Relaxed structures: Sn(100) on LaScO3(100) (orthorhombic perovskite structure)

The metal film is strained to fit the substrate, and the learned potential PET-MAD placed it. DFT then relaxed the substrate's upper half and the film's two nearest planes, with the rest of the film rigid.

The strained film alone (40 Sn atoms), relaxed in r2SCAN+rVV10:
40
Lattice="0 5.6646 0 -16.1427 0 0 0 0 32.6925" pbc="T T F"
Sn -15.365 1.093 18.214
Sn -12.143 1.091 18.226
Sn -8.914 1.09 18.22
Sn -5.68 1.092 18.204
Sn -2.454 1.091 18.235
Sn -14.244 3.926 18.308
Sn -11.04 3.923 18.286
Sn -7.849 3.923 18.334
Sn -4.547 3.927 18.319
Sn -1.333 3.925 18.322
Sn -15.815 1.086 21.131
Sn -12.565 1.096 21.148
Sn -9.329 1.093 21.146
Sn -6.106 1.089 21.124
Sn -2.89 1.095 21.156
Sn -13.7 3.928 21.204
Sn -10.465 3.925 21.191
Sn -7.216 3.921 21.204
Sn -3.984 3.927 21.206
Sn -0.762 3.92 21.199
Sn -15.159 1.093 24.126
Sn -11.931 1.093 24.126
Sn -8.703 1.093 24.126
Sn -5.474 1.093 24.126
Sn -2.245 1.093 24.126
Sn -14.352 3.925 24.126
Sn -11.124 3.925 24.126
Sn -7.895 3.925 24.126
Sn -4.667 3.925 24.126
Sn -1.438 3.925 24.126
Sn -15.967 1.093 27.06
Sn -12.738 1.093 27.06
Sn -9.51 1.093 27.06
Sn -6.281 1.093 27.06
Sn -3.052 1.093 27.06
Sn -13.545 3.925 27.06
Sn -10.317 3.925 27.06
Sn -7.088 3.925 27.06
Sn -3.86 3.925 27.06
Sn -0.631 3.925 27.06

The substrate's slab alone (16 La, 48 O and 16 Sc atoms), relaxed in r2SCAN+rVV10:
80
Lattice="0 5.6646 0 -16.1427 0 0 0 0 32.6925" pbc="T T F"
O -16.024 0.891 5.5
O -12.227 0.891 5.501
O -7.952 0.891 5.5
O -4.155 0.891 5.501
O -14.126 3.338 6.114
O -6.054 3.338 6.114
La -10.09 0.109 6.211
La -2.018 0.109 6.211
Sc -16.042 2.668 6.434
Sc -12.209 2.668 6.433
Sc -7.97 2.668 6.434
Sc -4.138 2.668 6.433
O -10.089 2.457 6.499
O -2.018 2.457 6.499
La -14.126 5.635 6.536
La -6.055 5.635 6.536
O -11.725 4.466 7.526
O -8.454 4.466 7.526
O -3.653 4.466 7.526
O -0.382 4.466 7.526
O -15.73 1.718 8.153
O -12.518 1.719 8.154
O -7.659 1.718 8.153
O -4.447 1.719 8.154
La -10.09 2.933 8.971
La -2.019 2.933 8.971
O -14.125 5.099 9.076
O -6.054 5.099 9.076
Sc -16.12 5.636 9.234
Sc -12.13 5.636 9.233
Sc -8.049 5.636 9.234
Sc -4.059 5.636 9.233
O -10.089 0.529 9.326
O -2.018 0.529 9.326
La -14.125 2.774 9.602
La -6.054 2.774 9.602
O -11.69 3.99 10.446
O -8.489 3.99 10.446
O -3.618 3.99 10.446
O -0.418 3.99 10.446
O -15.725 1.158 10.974
O -12.525 1.158 10.974
O -7.654 1.158 10.974
O -4.453 1.158 10.974
La -10.09 5.606 11.819
La -2.019 5.606 11.819
O -14.126 3.361 12.096
O -6.054 3.361 12.096
Sc -12.085 2.803 12.186
Sc -8.095 2.803 12.186
Sc -4.013 2.803 12.186
Sc -0.024 2.803 12.186
O -10.09 2.267 12.344
O -2.019 2.267 12.344
La -14.125 0.102 12.449
La -6.053 0.102 12.449
O -8.485 4.549 13.267
O -0.414 4.549 13.267
O -11.697 4.551 13.266
O -3.626 4.551 13.266
O -15.762 1.632 13.892
O -12.49 1.633 13.892
O -7.69 1.632 13.892
O -4.419 1.633 13.892
La -10.089 2.802 14.883
La -2.017 2.802 14.883
O -14.126 5.29 14.921
O -6.054 5.29 14.921
Sc -12.006 5.5 14.986
Sc -8.174 5.5 14.986
Sc -3.935 5.5 14.986
Sc -0.102 5.5 14.986
La -14.125 2.941 15.206
La -6.054 2.941 15.206
O -10.09 0.505 15.306
O -2.018 0.505 15.306
O -11.988 3.723 15.918
O -8.191 3.723 15.918
O -3.917 3.723 15.918
O -0.119 3.723 15.918

The strained film alone (40 Sn atoms), relaxed in r2SCAN+rVV10:
40
Lattice="0 5.6646 0 -16.1427 0 0 0 0 32.6925" pbc="T T F"
Sn -15.839 1.689 18.074
Sn -12.61 1.689 18.074
Sn -9.382 1.689 18.074
Sn -6.153 1.689 18.074
Sn -2.925 1.689 18.074
Sn -14.755 4.521 18.073
Sn -11.527 4.521 18.073
Sn -8.298 4.521 18.073
Sn -5.069 4.521 18.073
Sn -1.841 4.521 18.073
Sn -13.118 1.697 20.969
Sn -9.889 1.697 20.969
Sn -6.66 1.697 20.969
Sn -3.432 1.697 20.969
Sn -0.203 1.697 20.969
Sn -14.255 4.53 20.968
Sn -11.026 4.53 20.968
Sn -7.798 4.53 20.968
Sn -4.569 4.53 20.968
Sn -1.34 4.53 20.968
Sn -15.702 1.698 23.925
Sn -12.473 1.698 23.925
Sn -9.245 1.698 23.925
Sn -6.016 1.698 23.925
Sn -2.788 1.698 23.925
Sn -14.895 4.53 23.925
Sn -11.666 4.53 23.925
Sn -8.438 4.53 23.925
Sn -5.209 4.53 23.925
Sn -1.98 4.53 23.925
Sn -13.28 1.698 26.859
Sn -10.052 1.698 26.859
Sn -6.823 1.698 26.859
Sn -3.595 1.698 26.859
Sn -0.366 1.698 26.859
Sn -14.088 4.53 26.859
Sn -10.859 4.53 26.859
Sn -7.63 4.53 26.859
Sn -4.402 4.53 26.859
Sn -1.173 4.53 26.859
